Relaxed structures: Fm-3m NaBr(100) on Cmcm SnSe(010)

1 cell of NaBr(100) on 1 of SnSe(010), with [01-1] along [001]; the film is strained by +2.2% and +1.5% in the plane and −0.5% along its normal. The learned potential PET-MAD placed the film on the substrate, for up to three pairs of terminations. DFT then relaxed up to 6 Å on each side of the interface, with the rest of the substrate held and the rest of the film rigid, and the same atoms of each slab alone.

The interface (7 Br, 7 Na, 8 Se and 8 Sn atoms), relaxed in r2SCAN+rVV10:
30
Lattice="4.2284 0 0 0 4.2553 0 0 0 56" pbc="T T F"
Sn 0.921 4.089 7.24
Se 3.192 2.057 7.486
Se 1.073 4.179 9.941
Sn 3.019 1.94 10.189
Sn 1.057 2.128 13.177
Se 3.171 0 13.423
Se 1.057 2.128 15.883
Sn 3.171 0 16.129
Sn 1.057 0 19.046
Se 3.171 2.128 19.292
Se 1.057 0 21.751
Sn 3.171 2.128 21.998
Sn 0.874 2.549 24.996
Se 3 0.199 25.102
Se 0.871 2.309 27.745
Sn 2.972 0.356 27.822
Na 0.765 2.75 31.104
Br 2.875 0.639 31.174
Na 2.869 0.63 34.089
Br 0.755 2.758 34.063
Br 2.869 0.626 37.004
Na 0.755 2.754 37.004
Na 2.869 0.626 39.935
Br 0.755 2.754 39.935
Br 2.869 0.626 42.865
Na 0.755 2.754 42.865
Na 2.879 0.629 45.818
Br 0.753 2.75 45.781
Na 0.758 2.751 48.663
Br 2.87 0.621 48.785

The strained slab of Fm-3m NaBr(100) alone (7 Br and 7 Na atoms), relaxed in r2SCAN+rVV10:
14
Lattice="4.2284 0 0 0 4.2553 0 0 0 30.72" pbc="T T F"
Br 2.87 0.618 6.513
Na 0.76 2.748 6.638
Na 2.861 0.617 9.472
Br 0.748 2.746 9.512
Br 2.864 0.622 12.427
Na 0.75 2.75 12.427
Na 2.864 0.622 15.357
Br 0.75 2.75 15.357
Br 2.864 0.622 18.288
Na 0.75 2.75 18.288
Na 2.874 0.625 21.24
Br 0.749 2.746 21.204
Na 0.753 2.747 24.086
Br 2.865 0.617 24.207
